Relaxed structures from a DFT study of Co(iPr-amd)2 adsorbed on Co(0001)

They can include metastable forms and reference structures, such as a clean host or a free molecule. Learned potentials proposed many of the starting structures, and made any amorphous part.

A slab (C16Co101H34N4, net moment 164.2 μB), relaxed in rev-vdW-DF2 with the first 50 atoms held:
155
Lattice="12.3913 0 0 -6.1956 10.7311 0 0 0 25" pbc="T T F"
Co 0 1.431 6
Co 2.478 1.431 6
Co 4.956 1.431 6
Co 7.435 1.431 6
Co 9.913 1.431 6
Co -1.239 3.577 6
Co 1.239 3.577 6
Co 3.717 3.577 6
Co 6.196 3.577 6
Co 8.674 3.577 6
Co -2.478 5.723 6
Co 0 5.723 6
Co 2.478 5.723 6
Co 4.957 5.723 6
Co 7.435 5.723 6
Co -3.717 7.87 6
Co -1.239 7.87 6
Co 1.239 7.87 6
Co 3.717 7.87 6
Co 6.196 7.87 6
Co -4.957 10.016 6
Co -2.478 10.016 6
Co 0 10.016 6
Co 2.478 10.016 6
Co 4.957 10.016 6
Co 1.239 0.715 8.001
Co 3.717 0.715 8.001
Co 6.196 0.715 8.001
Co 8.674 0.715 8.001
Co 11.152 0.715 8.001
Co 0 2.862 8.001
Co 2.478 2.862 8.001
Co 4.957 2.862 8.001
Co 7.435 2.862 8.001
Co 9.913 2.862 8.001
Co -1.239 5.008 8.001
Co 1.239 5.008 8.001
Co 3.717 5.008 8.001
Co 6.196 5.008 8.001
Co 8.674 5.008 8.001
Co -2.478 7.154 8.001
Co 0 7.154 8.001
Co 2.478 7.154 8.001
Co 4.957 7.154 8.001
Co 7.435 7.154 8.001
Co -3.717 9.3 8.001
Co -1.239 9.3 8.001
Co 1.239 9.3 8.001
Co 3.717 9.3 8.001
Co 6.196 9.3 8.001
Co 2.449 1.429 10.026
Co 9.911 1.433 10.028
Co -1.248 3.574 10.03
Co 1.234 3.584 10.023
Co 8.66 3.571 10.037
Co -2.486 5.722 10.031
Co -0.008 5.723 10.036
Co 2.474 5.725 10.027
Co 4.954 5.726 10.028
Co 7.432 5.725 10.033
Co -1.236 7.866 10.029
Co 1.234 7.873 10.033
Co 3.716 7.868 10.027
Co 6.201 7.879 10.034
Co -2.491 9.994 10.006
Co 2.477 10.015 10.027
Co 4.962 10.021 10.027
Co 0.026 1.412 10.077
Co 4.99 1.443 10.065
Co 7.409 1.415 10.075
Co 3.735 3.56 10.053
Co 6.175 3.57 10.06
Co -3.721 7.895 10.056
Co -4.93 10.037 10.113
Co 0 10.045 10.07
Co 3.713 0.698 11.847
Co 2.456 2.882 11.943
Co -1.223 9.273 11.944
Co 3.721 9.298 11.943
Co 8.676 0.705 11.962
Co 11.133 0.727 11.967
Co -0.034 2.881 11.952
Co 7.438 2.854 11.965
Co 9.905 2.861 11.974
Co -1.252 5.011 11.978
Co 1.234 5.02 11.957
Co 3.708 5.03 11.955
Co 6.185 5.014 11.96
Co 8.671 5.005 11.965
Co -2.468 7.138 11.96
Co -0.002 7.143 11.971
Co 2.485 7.15 11.968
Co 4.949 7.158 11.958
Co 7.438 7.155 11.963
Co 1.255 9.293 11.973
Co 6.185 9.309 11.967
Co 4.914 2.867 12.144
Co -3.67 9.3 12.142
Co 1.231 0.773 12.324
Co 6.185 0.689 12.357
H 1.504 3.813 14.031
H 1.276 8.831 13.974
Co 3.673 0.797 14.096
N 4.857 2.467 14.092
H 5.984 5.019 14.132
H 8.085 7.057 14.12
N -3.627 9.794 14.072
C 6.032 1.649 14.201
H 6.004 9.034 14.152
C -4.841 10.553 14.172
N 5.593 0.326 14.26
N 1.706 1.161 14.308
H 7.639 3.084 14.355
H -0.209 1.93 14.674
H 3.673 4.013 14.681
C 6.283 9.944 14.723
H 5.438 10.641 14.655
H 8.105 1.43 14.765
H -2.328 8.403 14.814
H 2.117 10.185 14.802
C 7.293 2.161 14.852
C 1.311 9.447 14.899
C 1.162 3.522 15.043
C 0.801 2.045 15.113
C 4.605 3.574 15.066
C 5.618 4.724 15.135
C -4.202 7.493 15.132
C -3.331 8.754 15.109
H -0.767 9.218 15.155
C -0.052 10.049 15.221
H 0.271 4.13 15.261
H 5.113 5.609 15.554
H 7.188 7.653 15.551
H -3.695 6.732 15.747
H 1.586 8.739 15.7
H 1.942 3.785 15.768
H 6.491 4.501 15.763
H 6.396 9.625 15.773
H 7.137 2.395 15.918
H 3.659 2.191 16.46
C 4.355 3.042 16.48
C -3.263 9.357 16.517
H -2.752 10.329 16.506
C 0.749 1.638 16.593
C -0.044 10.563 16.669
H 0.322 0.644 16.761
H 5.267 0.437 16.901
H 7.047 0.432 16.88
H -4.264 9.507 16.945
H 1.752 1.665 17.042
H 5.288 2.718 16.962
H 0.122 2.364 17.134
H 3.918 3.834 17.109
H -2.713 8.682 17.191
H -0.033 9.703 17.355

A slab (C16Co101H34N4, net moment 167.2 μB), relaxed in rev-vdW-DF2 with the first 50 atoms held:
155
Lattice="12.3913 0 0 -6.1956 10.7311 0 0 0 25" pbc="T T F"
Co 0 1.431 6
Co 2.478 1.431 6
Co 4.956 1.431 6
Co 7.435 1.431 6
Co 9.913 1.431 6
Co -1.239 3.577 6
Co 1.239 3.577 6
Co 3.717 3.577 6
Co 6.196 3.577 6
Co 8.674 3.577 6
Co -2.478 5.723 6
Co 0 5.723 6
Co 2.478 5.723 6
Co 4.957 5.723 6
Co 7.435 5.723 6
Co -3.717 7.87 6
Co -1.239 7.87 6
Co 1.239 7.87 6
Co 3.717 7.87 6
Co 6.196 7.87 6
Co -4.957 10.016 6
Co -2.478 10.016 6
Co 0 10.016 6
Co 2.478 10.016 6
Co 4.957 10.016 6
Co 1.239 0.715 8.001
Co 3.717 0.715 8.001
Co 6.196 0.715 8.001
Co 8.674 0.715 8.001
Co 11.152 0.715 8.001
Co 0 2.862 8.001
Co 2.478 2.862 8.001
Co 4.957 2.862 8.001
Co 7.435 2.862 8.001
Co 9.913 2.862 8.001
Co -1.239 5.008 8.001
Co 1.239 5.008 8.001
Co 3.717 5.008 8.001
Co 6.196 5.008 8.001
Co 8.674 5.008 8.001
Co -2.478 7.154 8.001
Co 0 7.154 8.001
Co 2.478 7.154 8.001
Co 4.957 7.154 8.001
Co 7.435 7.154 8.001
Co -3.717 9.3 8.001
Co -1.239 9.3 8.001
Co 1.239 9.3 8.001
Co 3.717 9.3 8.001
Co 6.196 9.3 8.001
Co 0.002 1.43 10.041
Co 2.479 1.433 10.039
Co 4.955 1.429 10.036
Co 7.439 1.433 10.038
Co 9.918 1.432 10.043
Co -1.235 3.581 10.039
Co 1.235 3.583 10.038
Co 3.716 3.579 10.042
Co 6.194 3.576 10.037
Co 8.676 3.573 10.038
Co -2.481 5.723 10.018
Co 2.476 5.726 10.041
Co 4.954 5.723 10.039
Co 7.434 5.723 10.03
Co 3.709 7.873 10.033
Co 6.191 7.872 10.031
Co -0.002 10.02 10.013
Co 2.481 10.017 10.031
Co 4.963 10.02 10.039
Co -0.006 5.754 10.081
Co -3.714 7.897 10.067
Co -1.227 7.86 10.085
Co 1.211 7.861 10.077
Co -4.935 10.005 10.079
Co -2.501 9.998 10.074
Co 1.239 0.728 11.976
Co 3.721 0.734 11.974
Co 6.203 0.734 11.966
Co 8.684 0.724 11.977
Co 11.155 0.722 11.984
Co -0.001 2.863 11.979
Co 2.477 2.869 11.977
Co 4.952 2.869 11.981
Co 7.434 2.863 11.973
Co 9.916 2.859 11.981
Co -1.255 5 11.971
Co 1.242 4.999 11.973
Co 3.717 5.004 11.983
Co 6.183 5.003 11.978
Co 8.657 4.996 11.964
Co -2.52 7.111 11.987
Co 4.949 7.148 11.963
Co 7.409 7.132 11.956
Co 2.487 7.157 11.973
Co -1.211 9.35 11.981
Co 1.251 9.332 11.956
Co 3.717 9.309 11.964
Co 6.187 9.297 11.975
Co 0.018 7.165 12.239
Co -3.726 9.285 12.247
Co -1.868 8.24 13.93
H 8.264 4.978 14.248
H 2.676 7.211 14.15
N -0.102 7.337 14.247
H 5.986 9.279 14.152
H 6.58 0.811 14.25
N -3.627 9.155 14.259
H 1.088 0.64 14.516
H 1.368 5.118 14.524
H 7.745 7.391 14.537
H 0.918 9.104 14.515
C -0.518 6.121 14.841
C -3.216 10.378 14.845
H 4.403 1.843 15.04
H -1.954 3.939 15.042
N -1.796 6.042 15.032
C 0.883 8.135 15.048
N -1.939 10.469 15.037
H 2.386 1.707 15.108
H 0.065 4.059 15.116
C 2.316 7.603 15.123
C -4.614 8.363 15.063
C 6.342 8.892 15.129
C 1.956 0.698 15.191
C 0.498 5.066 15.196
C 6.348 1.004 15.315
C 8.495 4.783 15.312
H 5.669 8.065 15.405
H 2.99 8.43 15.398
C 4.848 0.975 15.571
H 6.754 1.996 15.558
H 8.088 3.791 15.555
C -2.396 4.81 15.57
H 6.877 0.252 15.917
H 7.966 5.535 15.916
H 2.437 6.802 15.866
H 6.215 9.697 15.868
H 1.594 0.567 16.224
H 0.857 5.201 16.23
H -0.645 8.83 16.447
H -3.087 7.684 16.47
C -4.084 8.145 16.485
C 0.35 8.364 16.468
H 0.282 7.414 17.021
H 7.625 7.49 17.048
H 1.033 9.021 17.027
H -4.02 9.1 17.032
C 4.576 1.112 17.075
C -2.127 4.677 17.075
H 3.505 1.181 17.304
H -1.056 4.606 17.305
H 5.066 2.018 17.462
H 9.772 3.773 17.464
H 4.987 0.244 17.614
H -2.536 5.547 17.611

A slab (C16Co101H34N4, net moment 164.6 μB), relaxed in rev-vdW-DF2 with the first 50 atoms held:
155
Lattice="12.3913 0 0 -6.1956 10.7311 0 0 0 25" pbc="T T F"
Co 0 1.431 6
Co 2.478 1.431 6
Co 4.956 1.431 6
Co 7.435 1.431 6
Co 9.913 1.431 6
Co -1.239 3.577 6
Co 1.239 3.577 6
Co 3.717 3.577 6
Co 6.196 3.577 6
Co 8.674 3.577 6
Co -2.478 5.723 6
Co 0 5.723 6
Co 2.478 5.723 6
Co 4.957 5.723 6
Co 7.435 5.723 6
Co -3.717 7.87 6
Co -1.239 7.87 6
Co 1.239 7.87 6
Co 3.717 7.87 6
Co 6.196 7.87 6
Co -4.957 10.016 6
Co -2.478 10.016 6
Co 0 10.016 6
Co 2.478 10.016 6
Co 4.957 10.016 6
Co 1.239 0.715 8.001
Co 3.717 0.715 8.001
Co 6.196 0.715 8.001
Co 8.674 0.715 8.001
Co 11.152 0.715 8.001
Co 0 2.862 8.001
Co 2.478 2.862 8.001
Co 4.957 2.862 8.001
Co 7.435 2.862 8.001
Co 9.913 2.862 8.001
Co -1.239 5.008 8.001
Co 1.239 5.008 8.001
Co 3.717 5.008 8.001
Co 6.196 5.008 8.001
Co 8.674 5.008 8.001
Co -2.478 7.154 8.001
Co 0 7.154 8.001
Co 2.478 7.154 8.001
Co 4.957 7.154 8.001
Co 7.435 7.154 8.001
Co -3.717 9.3 8.001
Co -1.239 9.3 8.001
Co 1.239 9.3 8.001
Co 3.717 9.3 8.001
Co 6.196 9.3 8.001
Co -0.003 1.431 10.031
Co 2.482 1.431 10.026
Co 1.234 3.582 10.026
Co 3.713 3.578 10.019
Co 6.194 3.578 9.99
Co -0.013 5.724 10.027
Co 2.47 5.728 10.028
Co 4.954 5.727 10.02
Co -3.724 7.875 10.031
Co -1.246 7.874 10.022
Co 1.231 7.879 10.025
Co 3.712 7.87 10.025
Co 6.195 7.867 10.027
Co -4.961 10.018 10.035
Co -2.486 10.02 10.033
Co 4.954 10.02 10.027
Co 4.981 1.419 10.067
Co 7.435 1.404 10.103
Co 9.884 1.45 10.102
Co -1.256 3.559 10.06
Co 8.703 3.591 10.102
Co -2.509 5.714 10.066
Co 7.458 5.709 10.059
Co 2.482 10.039 10.052
Co -0.009 10.05 10.066
Co 2.482 2.862 11.943
Co 4.935 2.88 11.936
Co 7.407 2.883 11.91
Co -1.247 5.03 11.947
Co 6.167 5.022 11.927
Co 1.212 9.293 11.94
Co 3.735 9.278 11.948
Co 1.256 0.705 11.972
Co 3.713 0.708 11.974
Co 11.197 0.689 11.965
Co 0.027 2.858 11.96
Co 1.236 5.021 11.957
Co 3.699 5.024 11.953
Co 4.952 7.15 11.954
Co -2.489 7.166 11.959
Co -0.013 7.156 11.953
Co 2.466 7.152 11.956
Co 7.434 7.16 11.966
Co -3.722 9.305 11.974
Co -1.264 9.311 11.96
Co 6.205 9.296 11.968
Co 8.719 0.658 12.162
Co 9.983 2.848 12.197
Co 6.197 0.758 12.344
Co 8.644 4.993 12.32
H 0.401 2.695 13.981
H 4.472 3.329 13.969
H 3.38 8.638 14.024
N 8.387 0.462 14.095
Co 8.137 2.435 14.09
H 7.417 7.19 14.115
C 6.976 0.208 14.197
N 9.943 3.256 14.154
N 8.029 4.445 14.166
C 9.413 4.596 14.2
H 0.645 8.785 14.244
N 6.363 1.45 14.307
H -2.643 6.702 14.512
H 6.096 4.98 14.57
H 4.406 0.8 14.683
H -1.195 5.712 14.679
H -0.852 9.613 14.686
H 10.297 0.213 14.769
H 0.195 4.285 14.786
C 0.242 9.656 14.787
C 0.017 3.207 14.891
C -2.272 5.741 14.892
C 4.433 2.909 14.995
C 7.077 5.203 15.025
C 5.103 1.55 15.106
H 10.927 1.74 15.112
C 7.197 6.727 15.097
C 3.276 9.037 15.054
C 3.119 10.559 15.081
C -1.436 2.833 15.174
H 3.365 2.818 15.247
H 6.228 7.135 15.423
H 2.448 8.497 15.532
H 4.205 8.778 15.586
H 0.646 2.833 15.717
H 4.883 3.645 15.673
H 7.967 7.063 15.805
H 0.507 9.537 15.851
H -2.42 5.723 15.985
H 7.087 3.543 16.44
C 7.116 4.641 16.449
C 9.012 0.285 16.514
H 8.769 1.355 16.548
C 5.32 1.237 16.595
C -1.781 3.233 16.622
H 5.594 0.195 16.785
H 9.528 3.26 16.801
H -1.36 4.211 16.887
H 1.969 10.464 16.945
H 6.099 1.883 17.024
H 6.256 5.011 17.029
H 8.031 4.961 16.97
H 4.383 1.439 17.137
H 9.886 0.104 17.159
H -1.344 2.494 17.31

A slab (C16Co101H34N4, net moment 166.9 μB), relaxed in rev-vdW-DF2 with the first 50 atoms held:
155
Lattice="12.3913 0 0 -6.1956 10.7311 0 0 0 25" pbc="T T F"
Co 0 1.431 6
Co 2.478 1.431 6
Co 4.956 1.431 6
Co 7.435 1.431 6
Co 9.913 1.431 6
Co -1.239 3.577 6
Co 1.239 3.577 6
Co 3.717 3.577 6
Co 6.196 3.577 6
Co 8.674 3.577 6
Co -2.478 5.723 6
Co 0 5.723 6
Co 2.478 5.723 6
Co 4.957 5.723 6
Co 7.435 5.723 6
Co -3.717 7.87 6
Co -1.239 7.87 6
Co 1.239 7.87 6
Co 3.717 7.87 6
Co 6.196 7.87 6
Co -4.957 10.016 6
Co -2.478 10.016 6
Co 0 10.016 6
Co 2.478 10.016 6
Co 4.957 10.016 6
Co 1.239 0.715 8.001
Co 3.717 0.715 8.001
Co 6.196 0.715 8.001
Co 8.674 0.715 8.001
Co 11.152 0.715 8.001
Co 0 2.862 8.001
Co 2.478 2.862 8.001
Co 4.957 2.862 8.001
Co 7.435 2.862 8.001
Co 9.913 2.862 8.001
Co -1.239 5.008 8.001
Co 1.239 5.008 8.001
Co 3.717 5.008 8.001
Co 6.196 5.008 8.001
Co 8.674 5.008 8.001
Co -2.478 7.154 8.001
Co 0 7.154 8.001
Co 2.478 7.154 8.001
Co 4.957 7.154 8.001
Co 7.435 7.154 8.001
Co -3.717 9.3 8.001
Co -1.239 9.3 8.001
Co 1.239 9.3 8.001
Co 3.717 9.3 8.001
Co 6.196 9.3 8.001
Co 2.489 1.435 10
Co 4.96 1.437 10.03
Co 7.433 1.437 10.029
Co 3.718 3.587 10.024
Co 6.199 3.586 10.031
Co -2.479 5.718 10.04
Co -0.006 5.718 10.032
Co 2.476 5.721 10.027
Co 4.96 5.733 10.037
Co 7.433 5.727 10.037
Co -3.716 7.869 10.037
Co -1.241 7.868 10.04
Co 1.237 7.87 10.036
Co 3.716 7.87 10.03
Co -2.48 10.018 10.03
Co -0.001 10.014 10.034
Co 2.48 10.021 10.025
Co -0.002 1.443 10.068
Co 9.913 1.462 10.058
Co -1.251 3.543 10.127
Co 1.206 3.556 10.062
Co 8.697 3.569 10.082
Co 6.195 7.899 10.07
Co -4.979 10.005 10.059
Co 4.98 10.016 10.062
Co 2.512 2.857 11.941
Co 1.251 5.015 11.942
Co 3.681 9.296 11.946
Co 1.334 0.721 11.958
Co 3.743 0.71 11.964
Co 6.187 0.702 11.954
Co 8.655 0.707 11.951
Co 11.104 0.717 11.989
Co 4.948 2.871 11.962
Co 7.406 2.86 11.965
Co -1.241 5.034 11.973
Co 3.726 5.016 11.967
Co 6.189 5.022 11.973
Co 8.664 5.035 11.98
Co -2.478 7.162 11.978
Co -0.001 7.162 11.976
Co 2.471 7.151 11.963
Co 4.951 7.155 11.969
Co 7.433 7.167 11.975
Co -3.696 9.291 11.967
Co -1.239 9.293 11.979
Co 1.227 9.297 11.978
Co -0.017 2.856 12.177
Co 6.192 9.322 12.206
Co 9.869 2.879 12.264
H 1.608 4.148 13.737
Co 0.189 0.926 13.879
H 7.078 2.636 13.981
H 3.83 9.529 13.973
N -0.019 2.958 14.193
N 5.898 9.672 14.186
N 10.015 2.954 14.322
H 8.1 4.925 14.383
H 4.666 7.158 14.433
H 7.95 1.173 14.564
H -0.341 5.593 14.63
H -2.114 10.139 14.58
C 1.056 3.908 14.687
H 6.829 7.264 14.699
C 7.655 2.2 14.829
C 4.572 9.325 14.786
C -1.2 2.983 14.924
H -3.913 7.81 15.03
C -5.375 9.389 15.001
H 1.315 6.003 15.098
H 3.9 1.062 15.19
H 2.4 2.31 15.221
C 8.839 3.063 15.227
C 0.527 5.242 15.215
C 4.369 7.874 15.22
C 7.422 7.964 15.298
C 8.432 4.533 15.363
H 3.294 7.718 15.405
N -4.732 10.448 15.38
C 3.931 0.006 15.493
H 10.371 0.577 15.533
H 3.053 3.946 15.476
C 2.15 3.32 15.565
H 6.935 2.151 15.664
H 9.27 5.158 15.709
C 4.214 10.282 15.921
H 7.593 4.636 16.07
H 4.912 7.634 16.147
H -1.387 10.59 16.143
H 9.133 2.703 16.223
C -3.533 10.297 16.223
H 0.255 5.204 16.28
H 3.226 10.029 16.335
C -1.066 3.014 16.437
H 7.301 7.716 16.366
H -3.398 9.232 16.477
H 1.877 3.281 16.63
H -0.016 2.975 16.731
H 4.957 10.234 16.734
H 10.839 2.135 16.883
H -1.527 3.908 16.881
H 2.332 1.382 17.393
C 2.445 0.303 17.547
H -4.654 10.661 18.054
H 3.306 0.138 18.213
